Relaxed structures from a DFT study of B on Y's site in YAl3N4 (Cm)

They can include metastable forms and reference structures, such as a clean host or a free molecule. Learned potentials proposed many of the starting structures, and made any amorphous part.

A periodic cell (Al27BN36Y8), relaxed in r2SCAN:
72
Lattice="0 -9.8123 0 9.1326 0 5.0285 -8.6343 -4.9061 5.0669" pbc="T T T"
B -0.05 -9.81 0.048
N 0.096 -8.547 1.029
N 0.096 -1.263 1.03
N 0.149 -4.905 1.277
Al 1.788 -8.278 1.983
Al 1.788 -1.531 1.984
Al 1.838 -4.904 2.061
Al -1.309 -8.269 2.339
Al -1.309 -1.546 2.337
Al -1.33 -4.908 2.386
N -1.177 -6.594 3.334
N -1.176 -3.22 3.334
N -1.205 -9.814 3.424
N 4.709 -4.908 3.416
N 4.802 -8.204 3.488
N 4.802 -1.614 3.487
N 1.285 -8.187 3.865
N 1.29 -4.903 3.935
N 1.287 -1.62 3.868
N -4.645 -9.809 3.961
N -4.65 -6.505 4.007
N -4.649 -3.3 4.006
Al 0.402 -9.81 4.44
Al 0.412 -6.55 4.42
Al 6.338 -4.903 4.447
Al 0.414 -3.256 4.421
Al -5.525 -11.453 4.49
Al -5.525 -8.166 4.491
Al 6.431 -8.205 4.517
Al 6.431 -1.601 4.517
Al -5.621 -4.903 4.579
Y -2.703 -9.814 5.03
Y 3.213 -8.141 5.032
Y -2.656 -6.509 5.034
Y -2.656 -3.305 5.034
Y 3.216 -1.67 5.033
Y -8.61 -11.534 5.054
Y -8.61 -8.088 5.054
Y 3.213 -4.906 5.058
N 3.326 -9.811 6.345
N -2.578 -11.472 6.372
N -2.578 -8.156 6.371
N -5.866 -11.484 6.519
N 0.093 -9.81 6.48
N 6.002 -8.175 6.507
N -5.866 -8.135 6.52
N 0.116 -6.546 6.506
N 3.292 -6.509 6.462
N -2.474 -4.907 6.477
N 6.001 -4.904 6.492
N 0.115 -3.263 6.508
N 3.291 -3.302 6.462
N 6.002 -1.632 6.506
N -5.74 -4.904 6.575
Al -0.863 -11.45 7.13
Al 5.033 -9.809 7.114
Al -0.863 -8.172 7.129
Al 5.036 -6.528 7.153
Al -0.76 -4.905 7.245
Al 5.036 -3.281 7.153
Al -4.036 -11.483 7.521
Al 1.859 -9.815 7.491
Al -4.036 -8.146 7.521
Al -4.004 -4.909 7.54
Al 1.809 -6.516 7.597
Al 1.807 -3.301 7.597
N 1.997 -11.435 8.483
N 1.997 -8.195 8.483
N 1.687 -4.909 8.846
N -1.403 -11.438 9.003
N -1.403 -8.181 9.002
N -1.039 -4.903 9.244

A periodic cell (Al27BN36Y8, charge +2), relaxed in r2SCAN:
72
Lattice="0 -9.8123 0 9.1326 0 5.0285 -8.6343 -4.9061 5.0669" pbc="T T T"
Y 0.049 -6.813 0.124
Y 0.051 -3.01 0.12
N 0.089 -9.047 1.101
N 0.137 -4.911 1.148
N 0.091 -0.785 1.109
Al 1.808 -4.91 2.019
Al 1.975 -8.326 2.078
Al 1.965 -1.498 2.077
Al -1.326 -4.911 2.304
Al -1.439 -11.303 2.412
Al -1.442 -8.335 2.412
N -1.132 -6.628 3.223
N -1.133 -3.197 3.228
N 4.758 -4.916 3.422
N -1.258 -9.818 3.518
N 4.796 -8.225 3.492
N 4.799 -1.606 3.492
N 1.31 -8.228 3.858
N 1.281 -4.914 3.879
N 1.307 -1.601 3.861
N -4.685 -9.82 3.998
N -4.654 -6.521 4.001
N -4.655 -3.306 4
Al 0.438 -6.575 4.368
Al 0.437 -3.255 4.371
Al -5.557 -11.475 4.487
Al 0.393 -9.82 4.492
Al -5.556 -8.166 4.488
Al 6.418 -8.207 4.493
Al 6.404 -4.915 4.472
Al 6.419 -1.623 4.493
Al -5.59 -4.914 4.564
Y -2.626 -6.547 4.991
Y 3.207 -4.913 5.026
Y -2.629 -3.289 4.992
Y -2.763 -9.823 5.131
Y 3.224 -8.175 5.082
Y 3.223 -1.657 5.076
N -2.559 -11.52 6.403
N 3.275 -9.823 6.421
N -2.559 -8.128 6.402
N 0.118 -6.562 6.441
N -2.472 -4.918 6.397
N 0.118 -3.269 6.445
N -5.913 -11.521 6.514
N 0.085 -9.821 6.506
N 5.98 -8.209 6.499
N -5.913 -8.113 6.514
N 3.283 -6.508 6.453
N 5.995 -4.913 6.49
N 3.28 -3.32 6.453
N 5.982 -1.618 6.497
N -5.658 -4.914 6.563
Al 5.019 -6.523 7.149
Al -0.757 -4.916 7.122
Al 5.017 -3.304 7.148
Al -0.837 -11.469 7.156
Al 4.982 -9.821 7.156
Al -0.837 -8.175 7.155
Al 1.781 -6.547 7.54
Al -3.942 -4.916 7.521
Al 1.779 -3.282 7.544
Al -3.999 -11.499 7.551
Al 1.797 -9.822 7.563
Al -3.997 -8.144 7.553
N 1.914 -11.474 8.548
N 1.917 -8.168 8.544
N 1.662 -4.918 8.772
N -1.332 -11.48 9.056
N -1.331 -8.164 9.055
N -1.03 -4.915 9.115
B 0.42 -4.912 9.768

A periodic cell (Al27BN36Y8, charge -2), relaxed in r2SCAN:
72
Lattice="0 -9.8123 0 9.1326 0 5.0285 -8.6343 -4.9061 5.0669" pbc="T T T"
N 0.127 -8.559 0.961
N 0.146 -4.884 1.282
N 0.137 -1.601 1.368
Al 1.777 -8.323 1.936
Al 1.827 -4.904 2.052
Al 1.796 -1.607 2.067
Al -1.262 -8.325 2.277
Al -1.321 -4.913 2.385
Al -1.321 -1.636 2.41
N -1.167 -6.634 3.293
N -1.203 -9.835 3.438
N -1.252 -3.307 3.436
N 4.799 -8.183 3.456
N 4.678 -4.869 3.458
N 4.801 -1.599 3.513
N 1.276 -8.215 3.832
N 1.284 -4.922 3.928
N -4.594 -9.787 3.962
N -4.614 -6.514 3.993
N 1.334 -1.655 3.986
N -4.672 -13.116 4.054
Al 0.414 -9.844 4.441
Al 0.414 -6.572 4.375
Al 0.383 -3.276 4.445
Al -5.512 -11.422 4.493
Al -5.503 -8.162 4.494
Al 6.445 -8.162 4.462
Al 6.32 -4.859 4.467
Al 6.463 -1.573 4.529
Al -5.634 -4.943 4.594
Y -2.679 -9.782 5.045
Y 3.211 -8.128 4.986
Y -2.626 -6.508 5.005
Y -2.699 -13.096 5.1
Y -8.581 -8.035 5.065
Y 3.168 -4.865 5.104
Y 3.251 -1.687 5.119
N 3.361 -9.759 6.33
N -2.586 -11.415 6.399
N -2.567 -8.125 6.386
N 3.313 -6.519 6.432
N 0.044 -3.251 6.423
N -5.848 -11.48 6.521
N 0.101 -9.784 6.492
N -5.796 -8.169 6.529
N 6.03 -8.18 6.473
N 0.117 -6.538 6.478
N -2.509 -4.933 6.461
N 5.983 -4.892 6.507
N 5.977 -1.644 6.535
N -5.736 -4.946 6.588
N 3.221 -3.308 6.552
Al -0.865 -11.441 7.144
Al 5.06 -9.793 7.113
Al -0.859 -8.151 7.146
Al 5.051 -6.536 7.135
Al -0.784 -4.869 7.185
Al 4.982 -3.293 7.204
Al -4.048 -11.436 7.533
Al 1.895 -9.759 7.484
Al -4.03 -8.128 7.533
Al -4.016 -4.92 7.545
Al 1.83 -6.517 7.585
Al 1.641 -13.069 7.745
N 2.071 -11.318 8.472
N 2.044 -8.172 8.471
N 1.748 -4.989 8.784
N -1.457 -11.367 9
N -1.408 -8.153 9.013
N -1.063 -14.635 9.122
B 0.462 -14.019 9.518
Y 0.523 -11.529 10.001

A periodic cell (Al27BN36Y8, charge +1, atomic moments summing to 0.8 μB), relaxed in r2SCAN:
72
Lattice="0 -9.8123 0 9.1326 0 5.0285 -8.6343 -4.9061 5.0669" pbc="T T T"
Y 0.032 -6.684 0.034
Y 0.032 -3.125 0.03
N 0.108 -8.681 1.064
N 0.11 -1.138 1.072
N 0.142 -4.904 1.227
Al 1.869 -8.298 2.025
Al 1.828 -4.907 2.047
Al 1.865 -1.52 2.026
Al -1.369 -11.339 2.374
Al -1.371 -8.289 2.373
Al -1.336 -4.905 2.355
N -1.164 -6.6 3.293
N -1.165 -3.215 3.299
N 4.722 -4.91 3.419
N -1.228 -9.813 3.456
N 4.799 -8.208 3.497
N 4.8 -1.611 3.496
N 1.287 -8.203 3.86
N 1.287 -4.909 3.912
N 1.288 -1.615 3.864
N -4.66 -9.813 3.977
N -4.655 -6.513 4.009
N -4.657 -3.302 4.011
Al 0.418 -6.558 4.398
Al 0.42 -3.259 4.402
Al -5.538 -11.458 4.488
Al 0.394 -9.815 4.458
Al -5.538 -8.169 4.489
Al 6.423 -8.202 4.513
Al 6.356 -4.908 4.456
Al 6.424 -1.614 4.514
Al -5.605 -4.91 4.585
Y -2.648 -6.514 5.025
Y -2.65 -3.308 5.027
Y -2.727 -9.816 5.071
Y 3.211 -8.15 5.053
Y 3.207 -4.905 5.052
Y 3.212 -1.671 5.053
N -2.571 -11.49 6.385
N 3.31 -9.816 6.372
N -2.573 -8.144 6.384
N -5.887 -11.499 6.515
N 0.089 -9.815 6.486
N 5.994 -8.185 6.505
N -5.884 -8.131 6.518
N 0.117 -6.553 6.486
N 3.283 -6.505 6.465
N -2.471 -4.911 6.462
N 5.995 -4.907 6.491
N 0.115 -3.266 6.488
N 3.283 -3.312 6.467
N 5.995 -1.629 6.505
N -5.705 -4.909 6.578
Al -0.854 -11.456 7.14
Al 5.014 -9.813 7.133
Al -0.855 -8.175 7.139
Al 5.025 -6.524 7.156
Al -0.754 -4.91 7.205
Al 5.025 -3.29 7.159
Al -4.021 -11.487 7.534
Al 1.836 -9.815 7.51
Al -4.023 -8.143 7.533
Al -3.979 -4.91 7.543
Al 1.791 -13.099 7.579
Al 1.792 -6.53 7.578
N 1.96 -11.44 8.509
N 1.961 -8.19 8.507
N 1.674 -4.909 8.845
N -1.374 -11.448 9.024
N -1.374 -8.18 9.024
N -1.027 -4.908 9.211
B 0.448 -4.904 10.005

A periodic cell (Al27BN36Y8), relaxed in r2SCAN:
72
Lattice="0 -9.8123 0 9.1326 0 5.0285 -8.6343 -4.9061 5.0669" pbc="T T T"
B -0.37 -9.819 0.376
N 0.016 -8.565 1.124
N 0.01 -1.264 1.12
N 0.129 -4.919 1.26
Al 1.769 -8.302 2.016
Al 1.771 -1.524 2.017
Al 1.815 -4.915 2.066
Al -1.366 -11.394 2.43
Al -1.364 -8.25 2.435
Al -1.338 -4.917 2.394
N -1.191 -6.578 3.378
N 4.717 -4.918 3.42
N -1.186 -3.251 3.373
N -1.247 -9.823 3.486
N 4.802 -8.215 3.512
N 4.802 -1.623 3.51
N 1.249 -8.201 3.884
N 1.288 -4.912 3.942
N 1.254 -1.622 3.885
N -4.662 -9.816 3.987
N -4.619 -6.527 4.017
N -4.617 -3.294 4.015
N 7.568 -9.819 4.325
Al 0.406 -6.551 4.448
Al 0.409 -3.271 4.445
Al -5.524 -11.471 4.494
Al 0.37 -9.818 4.48
Al -5.525 -8.164 4.495
Al -5.622 -4.912 4.507
Al 6.347 -4.913 4.472
Al 6.406 -8.194 4.571
Al 6.406 -1.633 4.571
Y 3.191 -8.174 5.023
Y 3.196 -1.648 5.026
Y -8.595 -11.578 5.061
Y -2.742 -9.824 5.085
Y -8.597 -8.067 5.067
Y -2.648 -6.5 5.089
Y 3.224 -4.913 5.058
Y -2.646 -3.333 5.085
N -2.577 -11.492 6.407
N 3.331 -9.816 6.368
N -2.575 -8.157 6.406
N 3.35 -6.556 6.407
N 3.347 -3.27 6.404
N -5.898 -11.507 6.53
N 0.091 -9.82 6.513
N -5.899 -8.13 6.531
N 0.127 -6.563 6.515
N 6.01 -4.913 6.502
N 0.125 -3.262 6.516
N 6.002 -8.186 6.552
N -5.758 -4.913 6.57
N -2.43 -4.914 6.561
N 5.998 -1.64 6.55
Al 5.024 -9.814 7.145
Al -0.856 -11.464 7.154
Al -0.853 -8.176 7.153
Al 5.05 -6.544 7.164
Al 5.047 -3.282 7.162
Al -0.688 -4.913 7.299
Al -4.039 -11.499 7.547
Al 1.869 -9.822 7.513
Al -4.038 -8.15 7.546
Al 1.87 -3.316 7.548
Al 1.872 -6.517 7.55
Al -4 -4.918 7.563
N 2.004 -11.455 8.484
N 2.001 -8.188 8.485
N 1.892 -4.917 8.552
N -1.396 -11.452 9.034
N -1.394 -8.186 9.033

A periodic cell (Al54BN72Y17), relaxed in r2SCAN:
144
Lattice="-6.4205 -3.2708 -10.0826 -5.9223 -11.4476 0.0128 -11.8446 6.5415 0.0256" pbc="T T T"
Y -12.303 -8.259 -10.068
B -6.81 -3.268 -9.683
N -12.335 -13.475 -8.931
N -18.268 2.025 -8.934
N -12.198 -9.947 -8.76
N -18.151 -1.513 -8.772
N -18.129 -8.148 -8.705
N -12.21 -6.594 -8.732
N -18.157 -4.872 -8.724
N -12.235 -3.281 -8.734
N -12.237 0.015 -8.732
N -15.462 -9.814 -8.595
N -21.338 -8.174 -8.583
N -9.553 -8.203 -8.629
N -15.46 -6.535 -8.6
N -21.441 -4.973 -8.621
N -9.57 -4.912 -8.589
N -15.487 -3.248 -8.615
N -9.573 -1.633 -8.589
N -15.537 0.068 -8.641
Al -16.494 1.767 -8.064
Al -10.5 -9.866 -7.989
Al -16.426 -8.166 -7.969
Al -22.394 -6.665 -8.023
Al -10.511 -6.57 -7.979
Al -16.444 -4.895 -7.978
Al -10.543 -3.276 -7.971
Al -16.454 -1.587 -8.004
Al -10.53 0.014 -7.982
Al -13.679 -9.855 -7.651
Al -7.802 -4.835 -7.666
Al -7.802 -1.706 -7.665
Al -19.605 -8.159 -7.587
Al -13.69 -6.566 -7.62
Al -19.634 -4.912 -7.605
Al -13.716 -3.27 -7.624
Al -19.623 -1.609 -7.647
Al -13.726 0.028 -7.626
N -13.518 -11.515 -6.696
N -7.63 -6.483 -6.726
N -13.538 -8.225 -6.635
N -19.498 -6.526 -6.574
N -13.571 -4.922 -6.635
N -7.687 -3.267 -6.602
N -19.508 -3.245 -6.627
N -13.598 -1.62 -6.642
N -13.563 1.645 -6.619
N -5.136 -1.662 -6.193
N -17.036 1.665 -6.207
N -11.008 -9.845 -6.105
N -16.981 -8.169 -6.098
N -11.051 -6.558 -6.108
N -16.996 -4.894 -6.111
N -11.099 -3.271 -6.119
N -17.005 -1.616 -6.139
N -11.064 0.001 -6.115
Al -11.923 -11.472 -5.644
Al -11.92 -8.209 -5.595
Al -17.87 -6.533 -5.563
Al -11.96 -4.923 -5.6
Al -17.875 -3.258 -5.602
Al -6.053 -3.259 -5.622
Al -11.976 -1.626 -5.608
Al -17.877 0.025 -5.65
Al -11.952 1.64 -5.591
Y -9.096 -6.547 -5.058
Y -9.105 -0.014 -5.078
Y -15.107 1.666 -5.065
Y -9.136 -13.02 -4.972
Y -15.047 -8.18 -5.016
Y -15.068 -4.912 -5.014
Y -9.186 -3.275 -5.006
Y -15.088 -1.634 -5.014
Y -9.076 -9.86 -4.946
N -8.942 -8.168 -3.683
N -14.881 -6.545 -3.67
N -8.965 -4.926 -3.685
N -14.895 -3.275 -3.675
N -8.958 -1.62 -3.69
N -14.892 0.037 -3.71
N -8.944 1.605 -3.709
N -14.872 3.285 -3.691
N -6.293 -6.516 -3.609
N -12.215 -4.915 -3.557
N -6.27 -3.257 -3.566
N -12.229 -1.637 -3.566
N -6.238 -0.014 -3.571
N -12.21 1.633 -3.563
N -8.811 -11.455 -3.502
N -12.194 -8.196 -3.537
N -18.103 -6.553 -3.522
N -18.117 -3.247 -3.541
Al -13.191 0.009 -2.952
Al -7.246 1.624 -2.953
Al -7.229 -8.163 -2.942
Al -13.185 -6.543 -2.925
Al -7.255 -4.898 -2.947
Al -13.197 -3.281 -2.934
Al -7.252 -1.633 -2.948
Al -13.162 3.272 -2.938
Al -18.909 -4.907 -2.754
Al -10.448 -4.92 -2.568
Al -4.481 -3.251 -2.562
Al -10.452 -1.63 -2.578
Al -16.365 0.024 -2.581
Al -10.438 1.621 -2.592
Al -10.41 -8.184 -2.548
Al -16.359 -6.512 -2.524
Al -16.368 -3.299 -2.53
Al -4.465 0 -2.535
N -10.321 -6.551 -1.567
N -4.391 -4.888 -1.605
N -10.328 -3.273 -1.593
N -16.249 -1.606 -1.614
N -10.318 -0.006 -1.595
N -10.313 3.246 -1.622
N -10.224 -9.829 -1.541
N -16.372 -4.903 -1.534
N -4.308 -1.613 -1.546
N -7.787 -8.163 -1.056
N -13.783 -6.528 -1.066
N -7.817 -4.904 -1.071
N -13.786 -3.281 -1.071
N -7.809 -1.638 -1.075
N -13.747 -0.001 -1.075
N -7.807 1.631 -1.079
N -13.722 3.269 -1.052
N -1.555 0.007 -0.7
Al -8.713 -3.272 -0.559
Al -14.644 -1.633 -0.577
Al -8.708 -0.002 -0.566
Al -8.718 3.271 -0.587
Al -8.632 -9.811 -0.467
Al -8.703 -6.543 -0.545
Al -14.763 -4.901 -0.549
Al -2.712 -1.627 -0.477
Al -14.622 1.639 -0.548
Y -5.852 -8.362 -0.017
Y -11.858 -6.511 0.02
Y -11.855 -3.251 0.009
Y -5.877 -1.667 0.013
Y -11.817 0.064 0.014
Y -5.873 1.637 0.005
Y -11.784 3.452 -0.021

A periodic cell (Al54BN72Y17, charge +2), relaxed in r2SCAN:
144
Lattice="-6.4205 -3.2708 -10.0826 -5.9223 -11.4476 0.0128 -11.8446 6.5415 0.0256" pbc="T T T"
Y -12.287 -11.804 -9.975
Y -18.2 0.367 -9.967
N -12.243 -13.94 -8.964
N -6.319 -4.041 -8.976
N -12.179 -10.009 -8.821
N -18.07 -8.147 -8.752
N -12.194 -6.613 -8.773
N -18.129 -4.839 -8.771
N -12.238 -3.291 -8.784
N -18.117 -1.431 -8.815
N -12.207 -0.001 -8.764
N -9.534 -8.202 -8.652
N -9.536 -4.886 -8.662
N -9.538 -1.671 -8.667
N -15.433 -9.827 -8.628
N -21.208 -8.168 -8.571
N -15.44 -6.527 -8.633
N -21.416 -4.978 -8.627
N -15.475 -3.228 -8.641
N -15.508 0.092 -8.649
Al -10.493 -9.862 -8.028
Al -16.378 -8.167 -8.005
Al -22.165 -6.663 -7.963
Al -10.502 -6.577 -8.021
Al -16.42 -4.881 -8.016
Al -10.557 -3.282 -8.021
Al -16.428 -1.573 -8.023
Al -10.501 0.007 -8.021
Al -16.261 1.781 -7.989
Al -13.663 -9.874 -7.703
Al -13.68 -6.569 -7.662
Al -7.851 -4.751 -7.684
Al -13.706 -3.275 -7.653
Al -7.853 -1.791 -7.687
Al -19.598 -1.573 -7.697
Al -19.483 -8.161 -7.579
Al -19.571 -4.88 -7.623
Al -13.667 0.012 -7.627
N -13.484 -11.582 -6.807
N -7.571 -6.408 -6.821
N -13.539 -8.245 -6.677
N -13.567 -4.932 -6.658
N -19.476 -3.201 -6.673
N -13.584 -1.63 -6.653
N -19.467 -6.507 -6.613
N -7.667 -3.269 -6.588
N -13.535 1.638 -6.629
N -11.029 -9.842 -6.158
N -11.091 -3.282 -6.162
N -5.098 -1.675 -6.235
N -16.976 -1.594 -6.16
N -16.959 1.692 -6.221
N -16.966 -8.169 -6.123
N -11.023 -6.558 -6.139
N -16.982 -4.877 -6.14
N -11.027 -0.014 -6.139
Al -11.905 -11.484 -5.705
Al -17.833 0.051 -5.686
Al -11.923 -8.201 -5.635
Al -17.844 -6.522 -5.596
Al -11.954 -4.932 -5.63
Al -6.022 -3.26 -5.622
Al -17.858 -3.234 -5.636
Al -11.959 -1.637 -5.627
Al -11.915 1.629 -5.598
Y -9.048 -6.537 -5.109
Y -9.054 0.015 -5.119
Y -9.095 -9.815 -5.031
Y -15.036 -8.133 -5.03
Y -20.948 -6.528 -4.978
Y -15.067 -4.905 -5.028
Y -9.202 -3.264 -5.013
Y -15.069 -1.677 -5.01
Y -15.042 1.631 -5.018
N -8.956 -8.151 -3.713
N -8.991 -4.932 -3.716
N -8.993 -1.589 -3.727
N -14.926 -0.026 -3.685
N -9.005 1.647 -3.732
N -14.866 3.269 -3.671
N -8.902 -11.437 -3.636
N -12.25 -8.172 -3.574
N -18.144 -6.538 -3.56
N -14.986 -6.503 -3.616
N -6.307 -6.51 -3.639
N -12.264 -4.918 -3.575
N -14.991 -3.316 -3.608
N -18.148 -3.249 -3.577
N -6.288 -3.249 -3.601
N -12.272 -1.661 -3.585
N -6.297 0 -3.636
N -12.242 1.621 -3.576
Al -7.246 -8.151 -2.952
Al -7.279 -4.897 -2.973
Al -7.286 -1.62 -2.982
Al -7.293 1.648 -2.987
Al -13.242 -6.522 -2.931
Al -19.026 -4.896 -2.912
Al -13.244 -3.299 -2.931
Al -13.211 -0.02 -2.95
Al -13.159 3.26 -2.918
Al -10.444 -8.17 -2.602
Al -10.469 -4.931 -2.589
Al -4.509 -3.251 -2.592
Al -10.48 -1.627 -2.603
Al -16.404 0.014 -2.568
Al -4.523 0.011 -2.62
Al -10.485 1.627 -2.598
Al -16.47 -6.542 -2.52
Al -16.477 -3.26 -2.519
N -10.246 -9.83 -1.608
N -10.332 -6.565 -1.586
N -4.391 -4.876 -1.621
N -10.348 -3.276 -1.625
N -4.32 -1.592 -1.609
N -10.341 -0.005 -1.621
N -10.424 3.256 -1.556
N -16.351 -1.611 -1.532
N -16.615 -4.899 -1.276
N -7.74 -8.186 -1.053
N -13.845 -6.503 -1.069
N -7.83 -4.909 -1.105
N -13.842 -3.298 -1.066
N -7.825 -1.631 -1.113
N -13.771 -0.013 -1.078
N -7.844 1.657 -1.111
N -1.523 0.007 -0.978
N -13.663 3.288 -1.023
Al -8.644 -9.826 -0.574
Al -8.701 -6.56 -0.572
Al -8.726 -3.274 -0.593
Al -14.674 -1.628 -0.574
Al -2.719 -1.61 -0.576
Al -8.725 0.003 -0.596
Al -14.62 1.655 -0.562
Al -8.755 3.277 -0.598
Al -14.748 -4.896 -0.487
B -17.85 -4.898 -0.282
Y -11.875 -6.518 -0.006
Y -5.896 -5.026 -0.023
Y -11.866 -3.232 -0.016
Y -5.886 -1.685 -0.036
Y -11.824 0.123 -0.012
Y -5.889 1.631 -0.047

A periodic cell (Al54BN72Y17, charge +1, atomic moments summing to 0.9 μB), relaxed in r2SCAN:
144
Lattice="-6.4205 -3.2708 -10.0826 -5.9223 -11.4476 0.0128 -11.8446 6.5415 0.0256" pbc="T T T"
Y -12.305 -11.645 -10.037
Y -18.218 0.198 -10.035
N -12.217 -13.597 -8.999
N -18.143 2.147 -8.989
N -12.179 -9.917 -8.782
N -12.217 -3.286 -8.752
N -18.113 -1.531 -8.781
N -18.085 -8.155 -8.718
N -12.189 -6.584 -8.745
N -18.133 -4.872 -8.734
N -12.207 -0.005 -8.738
N -15.438 -9.821 -8.612
N -21.259 -8.175 -8.552
N -9.527 -8.194 -8.64
N -15.438 -6.533 -8.614
N -21.419 -4.96 -8.613
N -9.526 -4.895 -8.64
N -15.46 -3.252 -8.624
N -9.529 -1.658 -8.643
N -15.502 0.057 -8.632
Al -10.484 -9.84 -8.007
Al -16.385 -8.171 -7.979
Al -22.297 -6.657 -8.024
Al -10.486 -6.56 -8.003
Al -16.419 -4.895 -7.991
Al -10.522 -3.28 -7.999
Al -16.419 -1.605 -8.002
Al -10.493 -0.002 -8.003
Al -16.386 1.757 -8.048
Al -13.665 -9.847 -7.67
Al -7.772 -4.788 -7.725
Al -7.775 -1.759 -7.726
Al -19.596 -1.604 -7.667
Al -19.534 -8.166 -7.571
Al -13.674 -6.56 -7.634
Al -19.599 -4.901 -7.607
Al -13.694 -3.279 -7.63
Al -13.687 0.008 -7.618
N -13.487 -11.548 -6.777
N -7.577 -6.448 -6.795
N -13.544 -8.222 -6.64
N -19.46 -6.521 -6.586
N -13.56 -4.926 -6.631
N -7.645 -3.271 -6.634
N -19.481 -3.23 -6.639
N -13.583 -1.635 -6.633
N -13.524 1.633 -6.621
N -5.117 -1.664 -6.231
N -16.985 1.67 -6.222
N -11.022 -9.834 -6.133
N -16.952 -8.172 -6.098
N -11.024 -6.553 -6.121
N -16.971 -4.889 -6.114
N -11.075 -3.279 -6.135
N -16.969 -1.615 -6.134
N -11.024 -0.017 -6.122
Al -11.909 -11.477 -5.687
Al -17.843 0.033 -5.673
Al -11.919 -8.194 -5.612
Al -17.844 -6.53 -5.57
Al -11.944 -4.925 -5.607
Al -17.856 -3.254 -5.608
Al -6.02 -3.263 -5.642
Al -11.954 -1.638 -5.613
Al -11.913 1.626 -5.593
Y -9.051 -6.534 -5.099
Y -9.056 0.003 -5.109
Y -15.063 1.635 -5.056
Y -9.124 -13.059 -5.015
Y -9.091 -9.833 -4.999
Y -15.032 -8.133 -4.99
Y -15.059 -4.911 -5.001
Y -9.158 -3.267 -5.039
Y -15.064 -1.683 -4.985
N -8.96 -8.152 -3.711
N -8.986 -4.921 -3.711
N -8.981 -1.609 -3.719
N -14.913 -0.003 -3.697
N -8.977 1.626 -3.72
N -14.87 3.268 -3.7
N -8.879 -11.455 -3.601
N -12.238 -8.176 -3.552
N -14.968 -6.499 -3.582
N -6.306 -6.515 -3.629
N -12.256 -4.914 -3.555
N -14.983 -3.324 -3.582
N -6.281 -3.255 -3.597
N -12.266 -1.659 -3.568
N -6.276 -0.008 -3.61
N -12.223 1.62 -3.568
N -18.124 -6.542 -3.525
N -18.143 -3.258 -3.543
Al -7.252 -8.155 -2.953
Al -7.273 -4.894 -2.967
Al -7.273 -1.632 -2.973
Al -7.271 1.634 -2.968
Al -13.227 -6.526 -2.902
Al -13.239 -3.298 -2.907
Al -13.205 -0.007 -2.949
Al -13.167 3.26 -2.936
Al -19.008 -4.907 -2.841
Al -10.431 -8.173 -2.579
Al -10.463 -4.922 -2.585
Al -4.492 -3.252 -2.591
Al -10.468 -1.637 -2.597
Al -16.392 0.02 -2.579
Al -4.5 0.002 -2.59
Al -10.461 1.615 -2.593
Al -16.45 -6.533 -2.469
Al -16.466 -3.28 -2.473
N -10.232 -9.833 -1.586
N -10.336 -6.553 -1.578
N -4.394 -4.882 -1.62
N -10.343 -3.275 -1.605
N -16.308 -1.598 -1.559
N -4.309 -1.604 -1.587
N -10.323 -0.014 -1.609
N -10.366 3.233 -1.572
N -16.594 -4.904 -1.212
N -7.779 -8.168 -1.071
N -7.829 -4.906 -1.097
N -7.81 -1.638 -1.1
N -13.761 -0.009 -1.076
N -7.817 1.639 -1.092
N -13.699 3.268 -1.055
N -13.824 -6.511 -1.041
N -13.83 -3.299 -1.042
N -1.512 0.004 -0.891
Al -8.71 -6.547 -0.564
Al -8.719 -3.271 -0.578
Al -14.664 -1.627 -0.557
Al -8.71 -0.005 -0.58
Al -14.624 1.644 -0.56
Al -8.731 3.262 -0.571
Al -8.621 -9.836 -0.537
Al -14.752 -4.903 -0.455
Al -2.695 -1.608 -0.543
B -5.966 -11.444 -0.082
Y -11.863 -6.527 0.022
Y -5.897 -4.969 -0.012
Y -11.86 -3.252 0.006
Y -5.872 -1.668 -0.014
Y -11.82 0.056 -0.003
Y -5.868 1.631 -0.019

A periodic cell (Al27BN36Y8), relaxed in r2SCAN:
72
Lattice="0 -9.8123 0 9.1326 0 5.0285 -8.6343 -4.9061 5.0669" pbc="T T T"
B 0.329 -9.812 0.206
N 0.206 -8.554 1.057
N 0.207 -1.257 1.057
N 0.165 -4.907 1.228
Al 1.876 -8.255 2.012
Al 1.849 -4.906 2.03
Al 1.876 -1.556 2.013
Al -1.28 -8.282 2.314
Al -1.28 -1.537 2.316
Al -1.306 -4.91 2.351
N -1.134 -6.602 3.288
N -1.134 -3.217 3.287
N -1.177 -9.815 3.405
N 4.746 -8.18 3.448
N 4.712 -4.911 3.402
N 4.748 -1.641 3.447
N -4.631 -9.81 3.947
N 1.316 -8.187 3.872
N 1.307 -4.906 3.908
N 1.315 -1.626 3.875
N -4.637 -6.515 3.989
N -4.638 -3.293 3.985
Al 0.428 -9.812 4.433
Al 6.394 -8.225 4.444
Al 0.436 -6.55 4.405
Al 6.344 -4.906 4.42
Al 0.437 -3.262 4.406
Al 6.393 -1.585 4.444
Al -5.517 -11.448 4.476
Al -5.518 -8.173 4.477
Al -5.547 -4.905 4.595
Y -2.686 -9.816 5.013
Y 3.227 -8.137 5.047
Y -2.636 -6.537 4.978
Y 3.222 -4.907 5.045
Y -2.636 -3.282 4.976
Y 3.228 -1.675 5.046
N -2.57 -11.474 6.352
N 3.341 -9.813 6.352
N -2.57 -8.16 6.353
N -2.52 -4.909 6.36
N -5.845 -11.472 6.497
N 0.104 -9.814 6.466
N -5.845 -8.151 6.499
N 6.023 -8.177 6.482
N 0.117 -6.537 6.499
N 3.289 -6.495 6.472
N 6.012 -4.906 6.477
N 0.119 -3.277 6.5
N 3.29 -3.317 6.47
N 6.024 -1.636 6.481
N -5.704 -4.905 6.572
Al -0.86 -11.456 7.117
Al 5.058 -9.812 7.098
Al -0.859 -8.171 7.116
Al 5.047 -6.528 7.135
Al 5.049 -3.282 7.134
Al -0.837 -4.906 7.201
Al -4.036 -11.474 7.495
Al 1.861 -9.817 7.483
Al -4.036 -8.161 7.495
Al -3.975 -4.91 7.522
Al 1.805 -6.518 7.603
Al 1.806 -3.3 7.602
N 1.993 -11.434 8.482
N 1.992 -8.198 8.484
N 1.729 -4.908 8.932
N -1.406 -11.443 8.983
N -1.404 -8.181 8.982
N -1.309 -4.904 9.052
Y 0.512 -11.56 10.071
Y 0.511 -8.065 10.071
